Relaxed structures: P4mm PbTiO3(210) on P4/nmm BiOF(001)

2 cells of PbTiO3(210) on 5 of BiOF(001), with [1-20] along [120]; the film is strained by +0.9% and −4.3% in the plane and +1.5% along its normal. The learned potential PET-MAD placed the film on the substrate, for up to three pairs of terminations. DFT then relaxed up to 6 Å on each side of the interface, with the rest of the substrate held and the rest of the film rigid, and the same atoms of each slab alone.

The interface (30 Bi, 30 F, 96 O, 22 Pb and 22 Ti atoms), relaxed in r2SCAN+rVV10:
200
Lattice="3.7289 7.4578 0 -7.4578 3.7289 0 0 0 50.4" pbc="T T F"
F -5.457 3.902 6.659
F -1.728 3.902 6.659
F -5.457 7.631 6.659
F -1.728 7.631 6.659
F 2.001 7.631 6.659
Bi -0.102 1.746 7.483
Bi -3.831 5.475 7.483
Bi -0.102 5.475 7.483
Bi -3.831 9.204 7.483
Bi -0.102 9.204 7.483
O -1.885 1.847 8.791
O -3.744 3.707 8.79
O -0.016 3.707 8.79
O -5.613 5.576 8.791
O -1.885 5.576 8.791
O 1.844 5.576 8.791
O -3.744 7.436 8.79
O -0.016 7.436 8.79
O 3.713 7.435 8.79
O -1.885 9.305 8.791
Bi -5.639 3.669 10.079
Bi -1.91 3.669 10.079
Bi 1.819 3.669 10.079
Bi -1.91 7.398 10.079
Bi 1.819 7.398 10.079
F -3.68 1.938 10.952
F 0.049 1.938 10.952
F -3.68 5.666 10.952
F 0.049 5.666 10.952
F -3.68 9.395 10.952
F -5.593 3.729 12.832
F -1.864 3.729 12.832
F 1.864 3.729 12.832
F -1.864 7.458 12.832
F 1.864 7.458 12.832
Bi -3.729 1.864 13.682
Bi 0 1.864 13.682
Bi -3.729 5.593 13.682
Bi 0 5.593 13.682
Bi -3.729 9.322 13.682
O 0 0 14.979
O -1.864 1.864 14.979
O -3.729 3.729 14.979
O 0 3.729 14.979
O -5.593 5.593 14.979
O -1.864 5.593 14.979
O 1.864 5.593 14.979
O -3.729 7.458 14.979
O 0 7.458 14.979
O -1.864 9.322 14.979
Bi -5.593 3.729 16.277
Bi -1.864 3.729 16.277
Bi 1.864 3.729 16.277
Bi -1.864 7.458 16.277
Bi 1.864 7.458 16.277
F -3.729 1.864 17.127
F 0 1.864 17.127
F -3.729 5.593 17.127
F 0 5.593 17.127
F -3.729 9.322 17.127
F -1.751 3.648 19.017
F -5.608 3.801 19.014
F -5.552 7.312 19.022
F -2.01 7.447 19.02
F 2.028 7.632 19.012
Bi -0.067 1.902 19.814
Bi -3.735 1.915 19.929
Bi -3.732 5.618 19.871
Bi -0.012 5.617 19.89
Bi -3.656 9.325 19.855
O -7.406 3.749 21.111
O -1.847 5.586 21.097
O 1.884 5.585 21.148
O -3.781 7.459 21.147
O 0.043 7.48 21.127
O -1.88 1.922 21.191
O 0.03 3.779 21.202
O -5.586 5.611 21.207
O -1.863 9.358 21.191
O -3.744 3.734 21.266
Bi 1.844 3.72 22.411
Bi 1.932 7.481 22.378
Bi -5.648 3.843 22.471
Bi -1.935 7.412 22.536
Bi -1.863 3.833 22.58
F -0.05 1.779 23.212
F -3.454 5.639 23.197
F -3.707 9.352 23.317
F -0.308 5.797 23.378
F 0.198 8.378 23.891
O -2.16 8.012 24.946
O 1.826 6.195 24.976
O -2.028 3.183 25.105
O -5.666 4.846 25.175
Ti 0.18 6.821 25.225
Ti -3.76 8.78 25.265
Pb -0.434 1.024 25.825
O -4.736 7.427 25.855
Pb -4.202 2.683 25.958
O -0.839 5.588 26.017
Ti -1.416 3.913 26.674
Ti -5.074 5.715 26.656
O 0.309 7.866 26.71
O 0.189 3.069 26.834
O -3.463 9.721 26.766
O -3.454 4.968 26.86
O -2.461 2.643 27.721
O -6.15 4.512 27.747
Pb -2.042 6.986 27.729
Pb 1.652 5.101 27.807
O -1.262 9.504 28.526
O -1.266 4.858 28.605
O -4.981 6.747 28.574
O 2.483 7.651 28.553
Ti 0.915 8.461 28.6
Ti -2.83 10.338 28.593
Pb 0.278 2.253 29.412
Pb -3.455 4.134 29.433
O -0.178 7.114 29.412
O -3.922 8.994 29.443
O -2.749 1.869 30.334
O -6.478 3.733 30.334
O 0.989 4.647 30.331
Ti -0.592 5.481 30.336
O -2.74 6.512 30.331
Ti -4.321 7.346 30.336
O -1.666 4.129 31.209
O -5.395 5.994 31.209
Pb 2.506 6.739 31.216
Pb -1.223 8.604 31.216
O -0.503 1.664 32.099
Ti -2.084 2.498 32.104
O -4.231 3.529 32.099
Ti -5.813 4.363 32.104
O -0.512 6.343 32.102
O -4.241 8.208 32.102
Pb 1.015 3.756 32.984
Pb -2.714 5.621 32.984
O 0.571 8.604 32.977
O -3.158 10.468 32.977
O -2.003 3.36 33.87
O -5.732 5.225 33.87
O 1.735 6.139 33.867
Ti 0.154 6.973 33.872
O -1.994 8.003 33.867
Ti -3.575 8.837 33.872
O -0.921 5.621 34.745
O -4.649 7.485 34.745
Pb -0.477 0.773 34.752
Pb -4.206 2.638 34.752
O 0.243 3.156 35.635
Ti -1.338 3.99 35.64
O -3.486 5.02 35.635
Ti -5.067 5.854 35.64
O 0.234 7.835 35.639
O -3.495 9.699 35.639
O -2.412 2.638 36.513
O -6.141 4.502 36.513
Pb 1.761 5.248 36.52
Pb -1.968 7.112 36.52
O -1.258 4.852 37.407
O -4.987 6.716 37.407
O 2.481 7.631 37.403
Ti 0.899 8.464 37.408
O -1.248 9.495 37.403
Ti -2.83 10.329 37.408
Pb 0.269 2.265 38.288
Pb -3.46 4.129 38.288
O -0.175 7.112 38.281
O -3.904 8.977 38.281
O 1.006 4.681 39.115
O -2.722 6.545 39.115
O -2.767 1.835 39.204
O -6.496 3.7 39.204
Ti -0.584 5.441 39.159
Ti -4.313 7.305 39.159
Pb 2.481 6.773 39.896
Pb -1.248 8.637 39.896
O -1.653 4.115 39.956
O -5.382 5.979 39.956
O -0.482 6.38 40.888
O -4.21 8.244 40.888
Ti -2.037 2.661 41.043
Ti -5.766 4.526 41.043
O -0.484 1.652 41.094
O -4.213 3.516 41.094
O 0.735 8.748 42.198
O -2.994 10.613 42.198
Pb 1.156 3.831 42.502
Pb -2.573 5.695 42.502
Ti 0.187 6.947 42.492
Ti -3.542 8.812 42.492
O -1.884 3.528 42.632
O -5.612 5.393 42.632
O 1.941 6.389 42.601
O -1.788 8.253 42.601
Pb -0.633 0.88 43.291
Pb -4.362 2.744 43.291
O -0.673 6.004 43.702
O -4.402 7.868 43.702

The strained slab of P4mm PbTiO3(210) alone (66 O, 22 Pb and 22 Ti atoms), relaxed in r2SCAN+rVV10:
110
Lattice="3.7289 7.4578 0 -7.4578 3.7289 0 0 0 33.6" pbc="T T F"
O -2.293 8.62 7.228
O 1.883 6.199 7.397
O -2.071 3.022 7.859
O -5.624 4.855 7.907
Ti 0.254 6.803 7.874
Ti -3.884 8.903 7.908
Pb -4.418 2.795 8.422
O -0.817 5.559 8.417
Pb -0.402 1.062 8.521
O -4.581 7.419 8.598
Ti -1.488 3.885 9.272
O 0.374 7.802 9.319
Ti -5.016 5.748 9.359
O -3.507 9.789 9.444
O 0.18 3.102 9.507
O -3.398 4.964 9.532
O -2.415 2.648 10.451
O -6.119 4.538 10.454
Pb 1.638 5.079 10.517
Pb -2.032 7 10.471
O 2.488 7.671 11.232
O -1.265 9.497 11.176
O -1.237 4.928 11.257
O -4.96 6.759 11.252
Ti 0.925 8.497 11.269
Ti -2.825 10.354 11.253
Pb 0.263 2.252 12.077
Pb -3.443 4.123 12.088
O -0.184 7.146 12.093
O -3.921 9.005 12.11
O -2.743 1.885 13.008
O -6.471 3.749 13.008
O 0.996 4.664 13.004
Ti -0.585 5.498 13.009
O -2.733 6.528 13.004
Ti -4.314 7.362 13.009
O -1.659 4.146 13.882
O -5.388 6.01 13.882
Pb 2.513 6.756 13.889
Pb -1.216 8.62 13.889
O -0.496 1.681 14.772
Ti -2.077 2.515 14.778
O -4.225 3.545 14.772
Ti -5.806 4.379 14.778
O -0.505 6.36 14.776
O -4.234 8.224 14.776
Pb 1.022 3.772 15.657
Pb -2.707 5.637 15.657
O 0.578 8.62 15.65
O -3.151 10.485 15.65
O -1.997 3.376 16.544
O -5.726 5.241 16.544
O 1.742 6.155 16.54
Ti 0.16 6.989 16.546
O -1.987 8.02 16.54
Ti -3.569 8.854 16.546
Pb -0.47 0.789 17.425
Pb -4.199 2.654 17.425
O -0.914 5.637 17.419
O -4.643 7.502 17.419
O 0.25 3.172 18.308
Ti -1.331 4.006 18.314
O -3.479 5.037 18.308
Ti -5.06 5.871 18.314
O 0.241 7.851 18.312
O -3.488 9.716 18.312
O -2.405 2.654 19.187
O -6.134 4.518 19.187
Pb 1.767 5.264 19.194
Pb -1.961 7.128 19.194
O -1.251 4.868 20.08
O -4.98 6.732 20.08
O 2.487 7.647 20.077
Ti 0.906 8.481 20.082
O -1.242 9.511 20.077
Ti -2.823 10.345 20.082
Pb 0.276 2.281 20.962
Pb -3.453 4.145 20.962
O -0.168 7.129 20.955
O -3.897 8.993 20.955
O 1.013 4.697 21.789
Ti -0.577 5.457 21.832
O -2.716 6.562 21.789
Ti -4.306 7.321 21.832
O -2.76 1.852 21.878
O -6.489 3.716 21.878
O -1.647 4.131 22.63
O -5.376 5.996 22.63
Pb 2.488 6.789 22.569
Pb -1.241 8.653 22.569
O -0.475 6.396 23.561
O -4.204 8.261 23.561
Ti -2.03 2.677 23.716
Ti -5.759 4.542 23.716
O -0.477 1.668 23.768
O -4.206 3.533 23.768
O 0.742 8.765 24.871
O -2.987 10.629 24.871
Pb 1.163 3.847 25.175
Pb -2.566 5.711 25.175
Ti 0.194 6.964 25.166
Ti -3.535 8.828 25.166
O -1.877 3.545 25.305
O -5.606 5.409 25.305
O 1.948 6.405 25.275
O -1.781 8.27 25.275
Pb -0.626 0.896 25.965
Pb -4.355 2.76 25.965
O -0.666 6.02 26.375
O -4.395 7.885 26.375

The interface (30 Bi, 30 F, 96 O, 22 Pb and 22 Ti atoms), relaxed in r2SCAN+rVV10:
200
Lattice="3.7289 7.4578 0 -7.4578 3.7289 0 0 0 50.4" pbc="T T F"
F -5.457 3.902 6.661
F -1.728 3.902 6.661
F -5.457 7.631 6.661
F -1.728 7.631 6.661
F 2.001 7.631 6.661
Bi -0.102 1.746 7.485
Bi -3.831 5.475 7.485
Bi -0.102 5.475 7.485
Bi -3.831 9.204 7.485
Bi -0.102 9.204 7.485
O -1.885 1.847 8.793
O -3.744 3.707 8.792
O -0.016 3.707 8.792
O -5.613 5.576 8.793
O -1.885 5.576 8.793
O 1.844 5.576 8.793
O -3.744 7.436 8.792
O -0.016 7.436 8.792
O 3.713 7.435 8.792
O -1.885 9.305 8.793
Bi -5.639 3.669 10.081
Bi -1.91 3.669 10.081
Bi 1.819 3.669 10.081
Bi -1.91 7.398 10.081
Bi 1.819 7.398 10.081
F -3.68 1.938 10.954
F 0.049 1.938 10.954
F -3.68 5.666 10.954
F 0.049 5.666 10.954
F -3.68 9.395 10.954
F -5.593 3.729 12.834
F -1.864 3.729 12.834
F 1.864 3.729 12.834
F -1.864 7.458 12.834
F 1.864 7.458 12.834
Bi -3.729 1.864 13.684
Bi 0 1.864 13.684
Bi -3.729 5.593 13.684
Bi 0 5.593 13.684
Bi -3.729 9.322 13.684
O 0 0 14.981
O -1.864 1.864 14.981
O -3.729 3.729 14.981
O 0 3.729 14.981
O -5.593 5.593 14.981
O -1.864 5.593 14.981
O 1.864 5.593 14.981
O -3.729 7.458 14.981
O 0 7.458 14.981
O -1.864 9.322 14.981
Bi -5.593 3.729 16.279
Bi -1.864 3.729 16.279
Bi 1.864 3.729 16.279
Bi -1.864 7.458 16.279
Bi 1.864 7.458 16.279
F -3.729 1.864 17.128
F 0 1.864 17.128
F -3.729 5.593 17.128
F 0 5.593 17.128
F -3.729 9.322 17.128
F -1.944 7.79 18.948
F -1.699 3.491 19.001
F -5.65 3.59 19.042
F 1.762 3.707 18.995
F 1.978 7.61 19.078
Bi 0.095 5.53 19.834
Bi -3.736 1.907 19.877
Bi -0.092 1.875 19.92
Bi -3.844 5.545 19.884
Bi -3.633 9.35 19.858
O -1.883 5.653 20.857
O -3.746 3.726 21.144
O 0.049 3.757 21.115
O -3.821 7.434 21.08
O 0.05 7.468 21.139
O 1.897 5.633 21.207
O -1.859 9.258 21.187
O -1.866 1.889 21.334
O -5.64 5.572 21.34
O -7.413 3.729 21.358
Bi -1.853 7.311 22.237
Bi 1.792 3.715 22.442
Bi 1.88 7.452 22.457
Bi -5.55 3.771 22.648
Bi -1.914 3.771 22.709
F -0.248 5.539 23.052
F -3.751 5.519 23.316
F -0.113 2.707 23.546
F -3.781 9.782 23.96
F -0.179 8.017 24.085
O -2.68 2.821 24.663
O -6.206 4.531 24.75
Pb 0.827 5.808 25.316
Pb -2.98 7.668 25.321
O 2.275 7.922 25.663
Ti 0.147 9.099 25.786
O -1.529 9.689 25.826
Ti -3.545 10.937 25.805
O -1.374 5.196 25.895
O -5.173 7.055 25.934
Pb -0.806 2.939 26.304
Pb -4.543 4.854 26.375
O -0.185 7.385 26.685
O -4.024 9.26 26.675
O -2.871 2.273 27.456
O -6.633 4.134 27.477
O -2.878 6.94 27.547
O 0.791 5.025 27.626
Ti -1.307 6.019 27.586
Ti -5.082 7.897 27.626
O -1.743 4.46 28.513
O -5.418 6.28 28.514
Pb 1.555 7.471 28.483
Pb -2.165 9.316 28.487
O -0.661 2.047 29.316
Ti -2.8 3.135 29.31
O -4.399 3.878 29.326
Ti -6.536 4.998 29.32
O -0.628 6.717 29.35
O -4.356 8.564 29.357
Pb 0.069 4.481 30.225
Pb -3.65 6.334 30.228
O 0.519 8.921 30.18
O -3.226 10.793 30.186
O -2.144 3.719 31.092
O -5.873 5.583 31.092
O 1.565 6.513 31.089
Ti -0.548 7.612 31.094
O -2.164 8.377 31.089
Ti -4.277 9.477 31.094
Pb -1.401 1.524 31.974
Pb -5.13 3.388 31.974
O -0.986 5.942 31.967
O -4.715 7.806 31.967
O 0.073 3.529 32.857
Ti -2.04 4.629 32.862
O -3.656 5.394 32.857
Ti -5.769 6.494 32.862
O 0.093 8.194 32.861
O -3.636 10.058 32.861
O -2.477 2.959 33.735
O -6.206 4.823 33.735
Pb 0.836 5.998 33.742
Pb -2.893 7.863 33.742
O -1.399 5.211 34.629
O -5.128 7.075 34.629
O 2.31 8.004 34.625
Ti 0.197 9.104 34.63
O -1.419 9.868 34.625
Ti -3.532 10.968 34.63
Pb -0.655 3.015 35.51
Pb -4.384 4.88 35.51
O -0.24 7.433 35.503
O -3.969 9.298 35.503
O -2.89 2.228 36.397
O -6.619 4.092 36.397
O 0.819 5.021 36.393
Ti -1.294 6.121 36.398
O -2.91 6.885 36.393
Ti -5.023 7.985 36.398
O -1.732 4.45 37.271
O -5.46 6.315 37.271
Pb 1.582 7.49 37.278
Pb -2.147 9.354 37.278
O -0.673 2.038 38.161
Ti -2.786 3.138 38.166
O -4.402 3.902 38.161
Ti -6.515 5.002 38.166
O -0.653 6.702 38.165
O -4.382 8.567 38.165
Pb 0.078 4.499 39.086
Pb -3.651 6.363 39.086
O 0.539 8.913 39.059
O -3.19 10.777 39.059
O -2.148 3.702 39.913
O -5.877 5.566 39.913
Ti -0.567 7.581 39.904
Ti -4.295 9.445 39.904
O 1.6 6.544 39.957
O -2.128 8.409 39.957
Pb -1.325 1.631 40.696
Pb -5.053 3.495 40.696
O -0.964 5.943 40.712
O -4.693 7.808 40.712
O 0.095 3.661 41.647
O -3.634 5.526 41.647
Ti -2.006 4.73 41.843
Ti -5.735 6.594 41.843
O 0.046 8.189 41.781
O -3.683 10.054 41.781
O -2.532 3.045 42.621
O -6.261 4.909 42.621
Pb 0.835 5.755 42.67
Pb -2.894 7.62 42.67
O -1.403 5.587 43.286
O -5.132 7.452 43.286
Ti 0.28 9.159 43.264
Ti -3.449 11.024 43.264
O 2.381 7.884 43.709
O -1.348 9.748 43.709

The strained slab of P4mm PbTiO3(210) alone (66 O, 22 Pb and 22 Ti atoms), relaxed in r2SCAN+rVV10:
110
Lattice="3.7289 7.4578 0 -7.4578 3.7289 0 0 0 33.6" pbc="T T F"
Pb -1.012 2.819 7.223
O -3.158 2.66 7.297
O -6.38 4.338 7.469
Pb 0.93 5.515 7.802
Pb -2.907 7.843 7.826
O -1.467 0.973 8.507
O -1.251 4.801 8.472
O -5.223 7.02 8.532
Ti 0.172 9.049 8.702
Ti -3.688 11.152 8.722
Pb -4.592 4.786 8.825
O -1.617 9.464 8.753
O -0.137 7.187 8.921
O -4.309 9.372 8.902
O -2.76 6.917 9.882
Ti -1.252 5.826 10.025
O 0.785 5.029 10.195
Ti -5.122 7.848 10.218
O -6.562 4.079 10.287
O -3.115 2.152 10.383
O -1.853 4.543 11.194
O -5.411 6.3 11.161
Pb -2.052 9.255 11.215
Pb 1.552 7.441 11.269
O -0.608 6.77 11.915
O -4.345 8.606 11.905
O -0.662 2.06 12.04
Ti -2.811 3.155 12.012
Ti -6.535 5.019 12.038
O -4.416 3.89 12.117
Pb 0.031 4.497 12.851
Pb -3.64 6.335 12.855
O 0.56 8.923 12.946
O -3.244 10.817 12.906
O -2.126 3.723 13.763
O -5.855 5.587 13.763
O 1.583 6.516 13.76
Ti -0.53 7.616 13.765
O -2.146 8.381 13.76
Ti -4.259 9.481 13.765
Pb -1.383 1.528 14.645
Pb -5.112 3.392 14.645
O -0.967 5.946 14.638
O -4.696 7.81 14.638
O 0.091 3.533 15.528
Ti -2.022 4.633 15.533
O -3.638 5.398 15.528
Ti -5.751 6.497 15.533
O 0.111 8.198 15.531
O -3.618 10.062 15.531
O -2.459 2.963 16.406
O -6.188 4.827 16.406
Pb 0.854 6.002 16.413
Pb -2.875 7.867 16.413
O -1.38 5.215 17.299
O -5.109 7.079 17.299
O 2.329 8.008 17.296
Ti 0.215 9.108 17.301
O -1.4 9.872 17.296
Ti -3.513 10.972 17.301
Pb -0.637 3.019 18.181
Pb -4.366 4.884 18.181
O -0.222 7.437 18.174
O -3.951 9.302 18.174
O -2.872 2.231 19.068
O -6.601 4.096 19.068
O 0.837 5.025 19.064
Ti -1.276 6.125 19.069
O -2.892 6.889 19.064
Ti -5.005 7.989 19.069
O -1.713 4.454 19.942
O -5.442 6.319 19.942
Pb 1.6 7.494 19.949
Pb -2.129 9.358 19.949
O -0.655 2.042 20.832
Ti -2.768 3.142 20.837
O -4.383 3.906 20.832
Ti -6.497 5.006 20.837
O -0.635 6.706 20.836
O -4.364 8.57 20.836
O 0.557 8.916 21.73
O -3.172 10.781 21.73
Pb 0.096 4.503 21.757
Pb -3.632 6.367 21.757
O -2.13 3.706 22.584
O -5.859 5.57 22.584
O 1.619 6.548 22.628
Ti -0.548 7.585 22.575
O -2.11 8.413 22.628
Ti -4.277 9.449 22.575
Pb -1.306 1.634 23.367
Pb -5.035 3.499 23.367
O -0.946 5.947 23.383
O -4.675 7.811 23.383
O 0.113 3.665 24.318
O -3.616 5.53 24.318
Ti -1.987 4.734 24.513
Ti -5.716 6.598 24.513
O 0.065 8.193 24.452
O -3.664 10.058 24.452
O -2.514 3.049 25.292
O -6.243 4.913 25.292
Pb 0.853 5.759 25.341
Pb -2.876 7.624 25.341
Ti 0.299 9.163 25.935
Ti -3.43 11.028 25.935
O -1.385 5.591 25.957
O -5.114 7.456 25.957
O 2.399 7.888 26.38
O -1.33 9.752 26.38
